Relaxed point defects in CdCuAlS3 (C222)

Each is one defect in a periodic cell, named by the atoms that it adds and removes. Nearby atoms may have rearranged, and its site needn't be the most stable one. Unless it was free, the lattice is the bulk crystal's, which may come from another functional.

Cu in place of one S atom (Al8Cd8Cu9S23, charge -1), relaxed in r2SCAN:
48
Lattice="2.7123 -8.2815 5.4706 2.7123 -8.2815 -5.4706 8.1369 8.2815 0" pbc="T T T"
Cd 3.186 -8.202 -5.08
Cu 4.335 -6.078 -4.203
S 9.549 -1.666 -4.144
S 6.717 -4.198 -3.994
Cd 5.173 -8.287 -3.161
Al 2.722 -5.228 -2.834
Cd 8.192 -0.014 -2.776
Al 8.085 -5.502 -2.694
Al 5.321 -2.896 -2.675
Al 10.804 -2.886 -2.705
S 6.633 -6.751 -1.488
S 4.043 -9.914 -1.411
S 9.448 -4.202 -1.399
S 1.224 -1.688 -1.362
S 6.761 -1.643 -1.423
S 9.511 1.69 -1.438
S 3.988 -4.04 -1.262
S 12.415 -6.733 -1.181
Cd 7.997 -8.314 -0.068
Cd 10.827 0.033 -0.077
Cu 5.353 -11.188 0.015
Cu 5.402 -5.397 -0.044
Cu 10.88 -5.427 -0.038
Cu 8.101 -2.912 -0.007
Cu 8.135 2.868 0.001
Cu 5.375 5.303 0.033
Cu 2.592 -2.856 0.124
Cd 5.47 -0.083 0.091
S 9.47 -6.739 1.273
S 9.414 -1.549 1.348
S 6.752 -9.945 1.39
S 4.043 -6.67 1.391
S 6.803 -4.217 1.4
S 12.025 -4.04 1.397
S 4.166 -1.73 1.421
S 6.772 1.609 1.433
S 9.469 4.069 1.503
Al 8.201 -5.496 2.659
Al 5.491 -2.914 2.747
Al 10.717 -2.809 2.719
Cd 5.322 -8.361 2.785
Al 2.726 -5.48 2.804
Cd 8.219 0.069 2.889
S 6.915 -6.772 4.02
S 9.448 -4.188 4.047
S 4.085 -4.145 4.097
S 6.772 -1.644 4.126
Cu 5.882 -5.098 5.078

Cu in place of one S atom (Al8Cd8Cu9S23, charge -3), relaxed in r2SCAN:
48
Lattice="2.7123 -8.2815 5.4706 2.7123 -8.2815 -5.4706 8.1369 8.2815 0" pbc="T T T"
Cd 3.431 -8.867 -4.268
S 6.764 -4.021 -4.014
S 9.392 -1.914 -4.03
Cd 5.491 -7.221 -3.794
Al 2.706 -5.453 -2.98
Cd 8.248 -0.05 -2.763
Al 8.028 -5.437 -2.722
Al 5.348 -2.812 -2.689
Al 10.771 -2.997 -2.603
S 4.026 -9.996 -1.421
S 6.639 -6.677 -1.448
S 3.962 -4.112 -1.447
S 1.155 -1.609 -1.355
S 9.492 1.665 -1.379
S 9.399 -4.252 -1.319
S 6.655 -1.52 -1.349
S 12.559 -6.616 -1.124
Cd 2.758 -8.301 -0.128
Cd 7.986 -8.31 -0.097
Cu 5.359 -5.328 -0.055
Cu 8.225 -13.581 -0.027
Cu 5.373 -11.202 0.008
Cu 10.898 -5.422 -0.025
Cu 2.605 -2.824 0.016
Cu 8.074 -2.817 -0.05
Cu 8.117 2.856 0.009
Cd 5.243 0.065 0.159
Cu 6.073 -14.724 0.5
S 9.523 -6.779 1.254
S 6.814 -4.158 1.342
S 6.72 -9.884 1.399
S 4.025 -6.636 1.357
S 12.05 -4.036 1.409
S 4.07 -1.724 1.441
S 9.423 -1.524 1.352
S 6.771 1.638 1.473
S 9.458 4.092 1.478
Al 8.224 -5.47 2.566
Al 5.484 -2.853 2.672
Al 10.758 -2.78 2.707
Al 2.762 -5.39 2.78
Cd 5.294 -8.272 2.862
Cd 8.357 0.18 2.917
S 6.898 -6.621 3.925
S 9.468 -4.185 3.987
S 6.789 -1.564 4.04
S 4.154 -4.089 4.055
Cu 8.055 -2.964 5.328

Cu in place of one S atom (Al8Cd8Cu9S23, charge -2, atomic moments summing to 0.5 μB), relaxed in r2SCAN:
48
Lattice="2.7123 -8.2815 5.4706 2.7123 -8.2815 -5.4706 8.1369 8.2815 0" pbc="T T T"
Cd 3.525 -8.897 -4.581
S 9.46 -1.805 -4.05
S 6.762 -4.084 -4.018
Cd 5.387 -7.198 -3.675
Al 2.658 -5.382 -2.939
Cd 8.209 -0.013 -2.768
Al 8.083 -5.414 -2.691
Al 5.347 -2.829 -2.703
Al 10.8 -2.935 -2.609
S 4.06 -9.898 -1.482
S 6.655 -6.657 -1.462
S 3.973 -4.104 -1.429
S 1.228 -1.684 -1.433
S 6.694 -1.569 -1.377
S 9.479 1.68 -1.393
S 9.435 -4.207 -1.322
S 12.532 -6.638 -1.119
Cd 2.737 -8.295 -0.13
Cd 7.978 -8.32 -0.113
Cu 5.374 5.335 -0.059
Cu 5.333 -11.166 -0.046
Cu 10.884 -5.439 -0.008
Cu 5.36 -5.34 -0.046
Cu 8.067 -2.852 -0.013
Cu 8.108 2.867 0.019
Cu 2.646 -2.839 0.056
Cd 5.339 -0.025 0.161
Cu 6.04 -14.645 0.517
S 9.464 -6.759 1.267
S 9.399 -1.509 1.349
S 6.728 -9.909 1.375
S 4.016 -6.644 1.357
S 6.791 -4.181 1.381
S 12.023 -4.008 1.377
S 4.067 -1.688 1.487
S 6.767 1.633 1.478
S 9.453 4.093 1.485
Al 8.187 -5.481 2.629
Al 5.472 -2.866 2.709
Al 10.706 -2.796 2.686
Cd 5.318 -8.281 2.802
Al 2.742 -5.414 2.782
Cd 8.313 0.153 2.936
S 6.893 -6.691 4.007
S 9.451 -4.182 4.013
S 4.125 -4.127 4.085
S 6.789 -1.593 4.076
Cu 5.591 -5.329 5.379

Cu in place of one Cd atom (Al8Cd7Cu9S24, charge -1), loosely relaxed in r2SCAN:
48
Lattice="2.7123 -8.2815 5.4706 2.7123 -8.2815 -5.4706 8.1369 8.2815 0" pbc="T T T"
Cu 2.711 -8.277 -5.451
S 3.939 -6.736 -4.204
S 9.624 -1.543 -4.204
S 6.78 -4.141 -4.069
Cd 5.351 -8.258 -2.808
Al 2.721 -5.464 -2.793
Al 10.836 -2.819 -2.796
Cd 8.213 -0.017 -2.812
Al 8.147 -5.403 -2.737
Al 5.421 -2.873 -2.734
S 4.048 -9.923 -1.381
S 6.79 -6.653 -1.407
S 4.043 -4.156 -1.437
S 9.521 -4.128 -1.433
S 6.781 -1.621 -1.41
S 9.515 1.637 -1.373
S 12.347 -6.744 -1.255
S 1.218 -1.539 -1.248
Cu 8.102 -13.705 0.023
Cu 5.423 -11.186 0.01
Cd 2.715 -8.284 0.01
Cd 8.119 -8.275 0.006
Cu 5.42 -5.375 -0.009
Cu 10.9 -5.409 -0.038
Cu 2.684 -2.888 -0.039
Cu 8.14 -2.91 -0.014
Cd 5.444 -0.007 0.007
Cu 8.138 2.909 0.011
Cu 5.455 5.417 0.031
S 6.786 -9.898 1.406
S 4.057 -6.645 1.386
S 9.474 -6.634 1.367
S 1.372 -4.157 1.435
S 6.782 -4.143 1.416
S 12.193 -4.122 1.436
S 4.085 -1.644 1.369
S 9.504 -1.639 1.383
S 6.78 1.616 1.405
Al 8.146 -5.416 2.746
Al 5.418 -2.863 2.742
Cd 5.343 -8.31 2.825
Al 2.687 -5.469 2.784
Al 10.88 -2.805 2.785
Cd 8.216 0.024 2.822
S 6.806 -6.656 4.097
S 4.062 -4.146 4.056
S 9.502 -4.128 4.055
S 6.756 -1.629 4.099

Cu in place of one Al atom (Al7Cd8Cu9S24, charge -2), relaxed in r2SCAN:
48
Lattice="2.7123 -8.2815 5.4706 2.7123 -8.2815 -5.4706 8.1369 8.2815 0" pbc="T T T"
Cd 2.784 -8.258 -5.443
S 4.077 -6.647 -4.139
S 6.758 -4.148 -4.057
S 9.507 -1.631 -4.123
Cd 5.376 -8.226 -2.79
Al 10.842 -2.845 -2.752
Cu 2.719 -5.393 -2.744
Al 8.097 -5.414 -2.724
Al 5.372 -2.911 -2.682
Cd 8.201 0.039 -2.676
S 4.036 -9.895 -1.398
S 12.226 -6.648 -1.382
S 4.081 -4.14 -1.383
S 9.473 -4.128 -1.438
S 1.316 -1.663 -1.379
S 6.757 -1.626 -1.403
S 9.497 1.639 -1.35
S 6.805 -6.659 -1.346
Cu 8.145 -13.716 -0.024
Cu 5.365 -11.199 -0.014
Cd 8.123 -8.301 0.034
Cu 5.42 -5.34 0.001
Cu 10.851 -5.334 -0.014
Cu 2.749 -2.903 -0.005
Cu 8.123 -2.882 -0.007
Cd 5.434 -0.023 0.002
Cd 10.778 0.024 -0.038
Cu 8.144 2.857 0.008
Cu 5.423 5.351 0.004
S 9.491 -6.658 1.348
S 6.788 -9.942 1.371
S 4.056 -6.66 1.377
S 1.354 -4.137 1.416
S 6.805 -4.146 1.431
S 12.182 -4.14 1.376
S 4.106 -1.633 1.406
S 9.496 -1.63 1.384
S 6.725 1.635 1.399
Cd 5.402 -8.316 2.742
Al 2.714 -5.425 2.726
Al 8.18 -5.432 2.724
Al 5.432 -2.877 2.741
Al 10.886 -2.909 2.672
Cd 8.141 0.007 2.739
S 6.837 -6.672 4.063
S 9.508 -4.15 4.051
S 4.07 -4.146 4.051
S 6.759 -1.64 4.106

Cu in place of one Al atom (Al7Cd8Cu9S24, charge -1, atomic moments summing to 0.9 μB), relaxed in r2SCAN:
48
Lattice="2.7123 -8.2815 5.4706 2.7123 -8.2815 -5.4706 8.1369 8.2815 0" pbc="T T T"
Cd 2.773 -8.256 -5.442
S 4.079 -6.636 -4.135
S 6.765 -4.158 -4.066
S 9.506 -1.625 -4.118
Cd 5.377 -8.235 -2.776
Al 10.832 -2.851 -2.75
Cu 2.721 -5.375 -2.742
Al 8.102 -5.422 -2.729
Al 5.401 -2.906 -2.699
Cd 8.19 0.048 -2.691
S 4.028 -9.907 -1.383
S 12.225 -6.654 -1.381
S 4.091 -4.144 -1.382
S 9.469 -4.134 -1.433
S 1.327 -1.664 -1.38
S 6.765 -1.625 -1.401
S 9.488 1.658 -1.352
S 6.796 -6.655 -1.347
Cu 8.138 -13.726 -0.033
Cu 5.366 -11.209 -0.015
Cd 8.122 -8.302 0.029
Cu 5.42 -5.339 0
Cu 10.85 -5.328 -0.015
Cu 2.746 -2.919 -0.008
Cu 8.126 -2.878 -0.008
Cd 5.433 -0.021 -0.004
Cd 10.785 0.041 -0.033
Cu 8.136 2.853 0.019
Cu 5.425 5.357 0.005
S 9.485 -6.652 1.343
S 6.787 -9.949 1.378
S 4.058 -6.655 1.379
S 12.182 -4.154 1.373
S 6.803 -4.138 1.427
S 4.097 -1.634 1.397
S 9.515 -1.636 1.372
S 6.728 1.622 1.401
S 9.488 4.141 1.419
Cd 5.41 -8.309 2.74
Al 2.712 -5.43 2.73
Al 8.173 -5.427 2.721
Al 5.438 -2.866 2.74
Al 10.872 -2.908 2.694
Cd 8.148 -0.006 2.737
S 4.073 -4.143 4.048
S 6.834 -6.666 4.063
S 9.503 -4.156 4.059
S 6.761 -1.635 4.109

Cd in place of one S atom (Al8Cd9Cu8S23, charge +2), relaxed in r2SCAN:
48
Lattice="2.7123 -8.2815 5.4706 2.7123 -8.2815 -5.4706 8.1369 8.2815 0" pbc="T T T"
Cd 2.853 -8.241 -5.267
Cd 4.496 -6.11 -4.264
S 9.474 -1.664 -4.163
S 6.716 -4.154 -4.008
Cd 5.343 -8.454 -2.806
Al 10.771 -2.903 -2.767
Cd 8.053 -0.04 -2.832
Al 8.115 -5.472 -2.705
Al 5.351 -2.786 -2.733
Al 2.317 -5.146 -2.434
S 6.659 -6.716 -1.482
S 3.952 -9.945 -1.387
S 4.064 -4.191 -1.433
S 9.44 -4.163 -1.411
S 1.288 -1.621 -1.351
S 6.734 -1.64 -1.393
S 9.386 1.565 -1.344
S 12.331 -6.655 -1.246
Cu 2.651 -2.972 -0.062
Cu 5.371 -11.157 -0.022
Cd 8.05 -8.28 -0.048
Cu 5.416 -5.432 -0.005
Cu 10.831 -5.372 -0.032
Cu 8.096 -2.906 -0.016
Cd 5.473 -0.006 0.039
Cd 10.825 -0.006 0.03
Cu 8.068 2.913 0.015
S 9.455 -6.665 1.271
S 4.054 -1.689 1.265
S 6.735 -9.907 1.356
S 4.025 -6.647 1.364
S 6.756 -4.164 1.359
S 12.11 -4.072 1.406
S 9.416 -1.593 1.36
S 6.759 1.626 1.419
S 9.47 4.105 1.428
Al 8.161 -5.426 2.64
Cd 5.361 -8.282 2.738
Al 2.702 -5.445 2.743
Al 5.425 -2.842 2.655
Al 10.74 -2.769 2.74
Cd 8.18 0.055 2.837
S 6.881 -6.693 4.024
S 9.462 -4.155 4.026
S 4.049 -4.087 4.036
S 6.708 -1.623 4.063
Cu 5.978 -4.86 4.937
Cu 8.036 -2.965 5.407

Cd in place of one S atom (Al8Cd9Cu8S23, charge -2), relaxed in r2SCAN:
48
Lattice="2.7123 -8.2815 5.4706 2.7123 -8.2815 -5.4706 8.1369 8.2815 0" pbc="T T T"
Cd 2.56 -7.727 -4.583
S 9.471 -1.865 -4.131
S 6.835 -3.99 -3.962
Cd 4.936 -6.372 -3.886
Cd 4.84 -9.045 -3.669
Al 2.624 -5.484 -2.859
Cd 8.3 -0.062 -2.759
Al 8.063 -5.432 -2.654
Al 10.757 -2.953 -2.67
Al 5.344 -2.809 -2.658
S 6.631 -6.691 -1.494
S 4.016 -10.017 -1.362
S 3.945 -4.095 -1.404
S 6.722 -1.543 -1.367
S 12.384 -6.658 -1.312
S 9.44 -4.216 -1.322
S 1.093 -1.54 -1.3
S 9.443 1.682 -1.248
Cd 2.764 -8.259 -0.068
Cd 7.979 -8.249 -0.083
Cu 5.414 -5.332 -0.086
Cu 2.529 -2.848 -0.073
Cu 5.423 -11.199 0.041
Cu 10.901 -5.427 -0.014
Cu 8.084 -2.854 -0.032
Cd 5.343 0.038 0.139
Cu 8.095 2.916 0.1
S 9.543 -6.788 1.282
S 4.3 -1.912 1.26
S 9.47 -1.572 1.335
S 6.751 -9.882 1.405
S 4.098 -6.631 1.367
S 6.862 -4.214 1.385
S 12.111 -4.073 1.414
S 1.362 -4.149 1.487
S 6.722 1.655 1.463
Al 8.259 -5.506 2.615
Al 2.772 -5.428 2.748
Al 5.551 -2.948 2.748
Al 10.805 -2.791 2.725
Cd 5.287 -8.337 2.85
Cd 8.241 0.076 2.804
S 6.909 -6.686 3.981
S 9.499 -4.193 4
S 4.123 -4.12 4.083
S 6.764 -1.583 4.082
Cu 5.934 -5.007 5.142
Cu 8.073 -2.99 5.334

Cd in place of one S atom (Al8Cd9Cu8S23, charge -4), relaxed in r2SCAN:
48
Lattice="2.7123 -8.2815 5.4706 2.7123 -8.2815 -5.4706 8.1369 8.2815 0" pbc="T T T"
Cd 3.558 -6.432 -4.869
S 6.668 -4.211 -3.959
S 9.392 -2.036 -4.011
Cd 9.324 0.609 -3.64
Cd 4.702 -7.617 -2.595
Al 8.051 -5.464 -2.643
Al 10.769 -3.012 -2.586
Al 5.405 -2.832 -2.631
Al 2.747 -5.602 -2.488
S 6.838 -1.542 -1.53
S 4.005 -10.141 -1.253
S 6.814 -6.701 -1.265
S 9.445 -4.304 -1.288
S 4.049 -4.033 -1.271
S 9.277 1.715 -1.12
Cd 2.716 -8.249 -0.201
Cu 8.062 -2.854 -0.109
Cd 5.451 -0.082 -0.088
Cu 10.941 -5.513 0.042
Cu 5.457 -5.33 0.007
Cu 5.236 5.205 -0.032
Cu 5.406 -11.329 0.112
Cd 8.15 -8.35 0.059
Cu 2.75 -2.731 0.102
Cu 7.972 3.009 0.18
Cd 0.829 -0.822 0.793
S 4.066 -6.646 1.337
S 9.448 -1.579 1.299
S 6.766 -9.954 1.414
S 9.528 -6.775 1.409
S 1.357 -4.083 1.438
S 6.824 -4.111 1.398
S 6.624 1.641 1.409
S 12.141 -4.194 1.529
S 4.105 -1.451 1.49
Al 8.198 -5.465 2.638
Al 10.743 -2.869 2.633
Al 5.456 -2.769 2.641
Al 2.739 -5.391 2.673
Cd 8.181 0.09 2.716
Cd 5.339 -8.271 2.782
S 3.991 -10.008 3.943
S 4.115 -4.042 3.935
S 6.865 -6.66 3.999
S 9.425 -4.142 4.006
S 9.622 1.642 4.008
S 6.801 -1.61 4.075
Cu 5.601 -5.248 5.249

Cd in place of one S atom (Al8Cd9Cu8S23, charge +1, atomic moments summing to 0.5 μB), relaxed in r2SCAN:
48
Lattice="2.7123 -8.2815 5.4706 2.7123 -8.2815 -5.4706 8.1369 8.2815 0" pbc="T T T"
Cd 3.016 -8.322 -5.162
Cd 4.376 -6.017 -4.276
S 9.482 -1.688 -4.148
S 6.705 -4.151 -3.993
Cd 5.17 -8.42 -3.039
Cd 8.109 -0.008 -2.827
Al 8.077 -5.495 -2.695
Al 10.76 -2.918 -2.727
Al 5.341 -2.788 -2.689
Al 2.47 -5.147 -2.611
S 6.591 -6.755 -1.535
S 3.97 -9.935 -1.403
S 9.424 -4.2 -1.393
S 1.275 -1.659 -1.38
S 6.761 -1.611 -1.401
S 9.438 1.646 -1.401
S 4.03 -4.088 -1.343
S 12.413 -6.703 -1.185
Cd 7.991 -8.285 -0.092
Cu 5.356 -11.162 -0.008
Cu 5.411 -5.422 -0.035
Cu 10.862 -5.416 -0.046
Cu 2.607 -2.917 0.037
Cu 8.095 -2.901 -0.013
Cd 10.815 0.025 -0.029
Cu 8.081 2.906 0.004
Cu 5.321 5.304 -0.042
Cd 5.478 -0.017 0.062
S 9.442 -6.702 1.247
S 4.103 -1.695 1.314
S 6.74 -9.914 1.367
S 4.026 -6.648 1.366
S 6.765 -4.179 1.364
S 12.037 -4.026 1.388
S 9.397 -1.547 1.35
S 6.763 1.632 1.433
S 9.457 4.084 1.47
Al 8.173 -5.451 2.626
Cd 5.34 -8.298 2.744
Al 5.451 -2.853 2.681
Al 10.703 -2.763 2.723
Al 2.712 -5.461 2.773
Cd 8.205 0.089 2.876
S 6.896 -6.716 4.014
S 9.443 -4.163 4.023
S 4.065 -4.097 4.059
S 6.732 -1.619 4.079
Cu 5.999 -4.898 4.955

Cd in place of one S atom (Al8Cd9Cu8S23, charge -1, atomic moments summing to 0.6 μB), relaxed in r2SCAN:
48
Lattice="2.7123 -8.2815 5.4706 2.7123 -8.2815 -5.4706 8.1369 8.2815 0" pbc="T T T"
Cd 2.71 -7.732 -4.686
S 9.517 -1.706 -4.127
S 6.808 -4.034 -3.979
Cd 4.955 -6.378 -3.817
Cd 4.988 -9.048 -3.619
Al 2.554 -5.475 -2.864
Al 8.089 -5.437 -2.657
Al 10.771 -2.914 -2.69
Al 5.318 -2.819 -2.671
Cd 8.169 -0.064 -2.741
S 6.621 -6.674 -1.511
S 4.028 -9.983 -1.385
S 3.944 -4.153 -1.438
S 9.447 -4.179 -1.355
S 6.708 -1.602 -1.363
S 12.367 -6.658 -1.279
S 1.11 -1.523 -1.281
S 9.406 1.647 -1.304
Cd 2.747 -8.253 -0.068
Cd 7.96 -8.26 -0.097
Cu 5.417 -5.343 -0.056
Cu 2.527 -2.881 -0.108
Cu 5.39 5.351 -0.06
Cu 5.407 -11.186 0.027
Cu 10.883 -5.401 -0.018
Cu 8.096 -2.871 -0.01
Cd 5.38 0.01 0.145
Cu 8.091 2.911 0.078
S 4.332 -1.984 1.206
S 9.516 -6.765 1.263
S 9.469 -1.566 1.338
S 6.734 -9.881 1.401
S 4.072 -6.628 1.37
S 6.869 -4.232 1.398
S 12.085 -4.045 1.409
S 6.74 1.643 1.466
S 9.486 4.125 1.477
Al 8.262 -5.502 2.645
Al 10.791 -2.771 2.75
Cd 5.286 -8.321 2.839
Al 2.751 -5.43 2.761
Al 5.553 -2.967 2.756
Cd 8.237 0.057 2.827
S 6.918 -6.708 4.005
S 9.487 -4.169 4.031
S 4.11 -4.131 4.098
S 6.752 -1.595 4.097
Cu 5.934 -5.022 5.123

Cd in place of one S atom (Al8Cd9Cu8S23, charge -3, atomic moments summing to 0.5 μB), loosely relaxed in r2SCAN:
48
Lattice="2.7123 -8.2815 5.4706 2.7123 -8.2815 -5.4706 8.1369 8.2815 0" pbc="T T T"
Cd 3.815 -6.432 -4.513
S 6.67 -4.199 -3.955
S 9.34 -2.029 -4.002
Cd 9.326 0.691 -3.601
Cd 5.178 -8.189 -2.934
Al 8.032 -5.466 -2.645
Al 2.64 -5.313 -2.576
Al 10.74 -2.981 -2.596
Al 5.413 -2.809 -2.636
S 1.306 -1.765 -1.534
S 6.863 -1.54 -1.536
S 12.397 -6.678 -1.359
S 3.97 -9.991 -1.297
S 6.727 -6.746 -1.329
S 9.439 -4.301 -1.286
S 4.056 -4.015 -1.267
S 9.385 1.802 -1.152
Cu 8.036 -2.878 -0.1
Cd 5.52 -0.069 -0.083
Cd 10.773 0.042 -0.09
Cd 8.117 -8.327 0.048
Cu 10.914 -5.531 0.021
Cu 5.424 -5.373 -0.013
Cu 5.226 5.191 -0.046
Cu 5.374 -11.214 0.063
Cu 2.668 -2.785 0.117
Cu 7.995 2.992 0.183
Cd 0.536 -0.721 0.574
S 9.371 -1.563 1.332
S 6.756 -9.936 1.418
S 9.525 -6.791 1.41
S 4.05 -6.649 1.358
S 6.812 -4.166 1.396
S 12.067 -4.094 1.443
S 4.185 -1.585 1.406
S 6.644 1.64 1.434
S 1.344 -4.095 1.496
Al 8.199 -5.489 2.647
Al 10.685 -2.838 2.648
Al 2.73 -5.411 2.729
Al 5.49 -2.837 2.69
Cd 5.349 -8.261 2.793
Cd 8.177 0.133 2.809
S 6.879 -6.676 4.029
S 9.424 -4.159 4.015
S 4.084 -4.041 3.991
S 6.783 -1.615 4.093
Cu 5.65 -5.192 5.202

Cd in place of one Al atom (Al7Cd9Cu8S24, charge -1), loosely relaxed in r2SCAN:
48
Lattice="2.7123 -8.2815 5.4706 2.7123 -8.2815 -5.4706 8.1369 8.2815 0" pbc="T T T"
S 4.238 -6.793 -4.299
S 6.749 -4.135 -4.061
S 9.505 -1.636 -4.138
Cd 2.716 -5.474 -2.758
Al 10.832 -2.845 -2.755
Cd 5.452 -8.282 -2.75
Al 8.074 -5.404 -2.719
Al 5.417 -2.86 -2.694
Cd 8.152 -0.007 -2.739
S 4.027 -9.885 -1.41
S 12.229 -6.64 -1.379
S 9.449 -4.112 -1.45
S 1.338 -1.687 -1.409
S 6.773 -1.614 -1.384
S 6.79 -6.65 -1.335
S 4.185 -4.046 -1.276
S 9.344 1.503 -1.198
Cu 10.796 -5.36 -0.078
Cu 5.403 -11.151 -0.045
Cd 8.121 -8.296 0.026
Cu 2.72 -2.872 0.038
Cu 8.126 -2.884 -0.002
Cd 5.435 -0.014 0.005
Cd 10.826 -0.029 0.034
Cu 5.419 5.347 -0.002
Cu 5.467 -5.365 0.065
Cu 8.081 2.904 0.079
S 9.5 -6.657 1.334
S 12.071 -4.04 1.258
S 6.793 -9.937 1.377
S 4.056 -6.653 1.381
S 1.353 -4.132 1.423
S 6.83 -4.139 1.443
S 4.135 -1.643 1.406
S 9.447 -1.611 1.406
S 6.692 1.642 1.42
Cd 5.416 -8.302 2.742
Al 2.717 -5.417 2.731
Al 8.196 -5.433 2.718
Al 10.828 -2.87 2.683
Al 5.456 -2.876 2.751
Cd 8.103 0.034 2.758
S 6.861 -6.675 4.044
S 4.071 -4.134 4.05
S 9.51 -4.15 4.056
S 6.763 -1.635 4.123
Cd 2.74 -8.317 5.424
Cu 5.497 -5.38 5.375

Al in place of one S atom (Al9Cd8Cu8S23, charge +1), relaxed in r2SCAN:
48
Lattice="2.7123 -8.2815 5.4706 2.7123 -8.2815 -5.4706 8.1369 8.2815 0" pbc="T T T"
S 9.46 -1.749 -4.103
S 6.713 -4.163 -3.995
Cd 5.156 -8.168 -3.116
Al 2.558 -5.11 -2.788
Cd 8.146 0.012 -2.801
Al 8.09 -5.468 -2.7
Al 10.779 -2.921 -2.676
Al 5.361 -2.805 -2.697
S 4.018 -9.871 -1.454
S 6.604 -6.727 -1.534
S 1.322 -1.755 -1.473
S 9.52 1.702 -1.48
S 6.781 -12.363 -1.372
S 9.437 -4.204 -1.355
S 4.032 -4.093 -1.383
S 6.772 -1.609 -1.397
S 12.612 -6.624 -1.044
Cd 7.975 -8.276 -0.096
Cu 5.412 -5.394 -0.05
Cd 10.821 0.041 -0.069
Cu 5.322 -11.128 -0.014
Cu 10.869 -5.441 -0.027
Cu 8.101 -2.886 0.025
Cu 8.134 2.887 -0.041
Cu 5.316 5.265 -0.009
Cu 2.655 -2.909 0.072
Cd 5.512 -0.038 0.119
Cd 0.527 -0.429 0.43
Al 6.356 -14.362 0.601
S 9.429 -6.714 1.273
S 6.756 -9.916 1.36
S 4.037 -6.638 1.36
S 6.763 -4.18 1.395
S 11.966 -3.959 1.357
S 4.094 -1.668 1.399
S 9.369 -1.467 1.371
S 6.82 1.646 1.465
S 9.462 4.085 1.478
Cd 5.351 -8.301 2.733
Al 8.152 -5.471 2.664
Al 2.752 -5.418 2.744
Al 5.504 -2.81 2.711
Al 10.638 -2.765 2.706
Cd 8.243 0.148 2.97
S 9.427 -4.175 4.039
S 6.882 -6.75 4.066
S 6.779 -1.595 4.127
Cu 5.799 -5.12 5.157

Al in place of one S atom (Al9Cd8Cu8S23, charge +3), loosely relaxed in r2SCAN:
48
Lattice="2.7123 -8.2815 5.4706 2.7123 -8.2815 -5.4706 8.1369 8.2815 0" pbc="T T T"
Cd 2.912 -8.262 -5.304
S 9.531 -1.674 -4.14
S 6.739 -4.191 -4.026
Cd 5.045 -8.522 -3.27
Al 5.177 -5.899 -3.183
Cd 8.045 -0.033 -2.868
Al 5.394 -2.725 -2.773
Al 8.277 -5.431 -2.717
Al 10.821 -2.896 -2.716
Al 1.924 -4.764 -2.049
S 4.17 -4.394 -1.664
S 6.734 -6.664 -1.576
S 4.072 -9.948 -1.43
S 9.508 -4.149 -1.361
S 1.313 -1.711 -1.428
S 6.761 -1.654 -1.401
S 9.503 1.482 -1.434
S 12.369 -6.696 -1.193
Cd 8.042 -8.35 -0.058
Cu 8.245 2.92 -0.143
Cu 5.368 -11.22 -0.014
Cd 2.782 -8.33 -0.004
Cu 10.853 -5.426 0.012
Cu 2.493 -3.017 -0.013
Cu 8.095 -2.922 -0.011
Cu 5.506 -5.478 0.06
Cd 5.497 -0.057 0.098
S 4.068 -1.807 1.224
S 6.713 -9.936 1.343
S 9.395 -6.695 1.25
S 9.373 -1.525 1.311
S 6.832 1.66 1.347
S 4.062 -6.672 1.365
S 6.782 -4.166 1.401
S 12.075 -4.068 1.423
S 9.474 4.021 1.489
Al 10.657 -2.753 2.632
Cd 5.421 -8.276 2.75
Al 8.142 -5.466 2.676
Al 5.4 -2.91 2.71
Al 2.757 -5.504 2.794
Cd 8.173 0.094 2.843
S 9.481 -4.157 4.009
S 6.716 -1.631 4.047
S 6.9 -6.741 4.088
S 4.067 -4.174 4.104
Cu 5.676 -5.268 5.244
Cu 8.168 -2.837 5.351

Al in place of one S atom (Al9Cd8Cu8S23, charge -1, atomic moments summing to 0.9 μB), loosely relaxed in r2SCAN:
48
Lattice="2.7123 -8.2815 5.4706 2.7123 -8.2815 -5.4706 8.1369 8.2815 0" pbc="T T T"
Cd 2.999 -8.38 -5.16
Al 4.275 -6.336 -4.31
S 9.482 -1.741 -4.108
S 6.768 -4.116 -3.986
Cd 5.166 -8.364 -3
Cd 8.217 -0.007 -2.761
Al 8.078 -5.468 -2.674
Al 2.688 -5.311 -2.727
Al 10.796 -2.917 -2.691
Al 5.373 -2.84 -2.668
S 4.018 -9.979 -1.351
S 6.716 -6.73 -1.408
S 9.457 -4.199 -1.371
S 1.279 -1.703 -1.401
S 6.765 -1.593 -1.384
S 12.348 -6.712 -1.288
S 4.032 -4.055 -1.306
S 9.483 1.673 -1.348
Cu 5.403 -11.207 0.044
Cd 2.722 -8.26 -0.044
Cd 8.071 -8.301 -0.024
Cu 5.435 -5.385 -0.041
Cu 10.908 -5.419 -0.041
Cu 8.116 -2.888 -0.014
Cu 8.104 2.898 0.03
Cu 5.35 5.301 -0.043
Cu 2.628 -2.868 0.077
Cd 5.418 -0.013 0.066
S 9.522 -6.71 1.303
S 9.444 -1.564 1.35
S 6.775 -9.921 1.401
S 4.057 -6.643 1.374
S 6.811 -4.179 1.389
S 12.093 -4.084 1.421
S 4.141 -1.69 1.383
S 6.728 1.646 1.416
S 9.471 4.106 1.47
Al 8.211 -5.462 2.647
Al 5.478 -2.877 2.708
Al 10.755 -2.822 2.701
Cd 5.341 -8.308 2.782
Al 2.718 -5.455 2.768
Cd 8.173 0.078 2.81
S 6.906 -6.701 3.997
S 9.469 -4.168 4.032
S 4.08 -4.096 4.034
S 6.767 -1.626 4.09
Cu 5.763 -5.149 5.18
